Relaxed surfaces of Sr2CoNiGe2N (Cm)

Miller indices refer to the conventional cell with roughly a = 11.9 Å, b = 4.0 Å, c = 7.2 Å, beta = 130.3°. A slab's termination, or an adsorbate's site, needn't be the most stable one. Unless it was free, the lattice is the bulk crystal's, which may come from another functional.

A (20-1) slab (2 Co, 4 Ge, 2 N, 2 Ni and 4 Sr atoms, net moment 0.1 μB), relaxed in r2SCAN with the first 6 atoms held:
14
Lattice="4.0317 0 0 -2.0158 5.7101 0 0 0 24.4656" pbc="T T F"
Ni 2.016 3.975 9.833
Ge 0 3.183 10.808
Sr 2.016 0.628 11.061
Sr 2.016 3.695 13.405
Ge 0 1.161 13.66
Co 2.016 0.379 14.65
Sr 0 5.047 7.733
Ge 2.016 2.526 7.941
Co 0 1.738 8.938
N 0 0.02 9.325
N 0 4.396 15.126
Ni 0 2.608 15.529
Ge 2.016 1.82 16.524
Sr 2.016 4.998 16.742
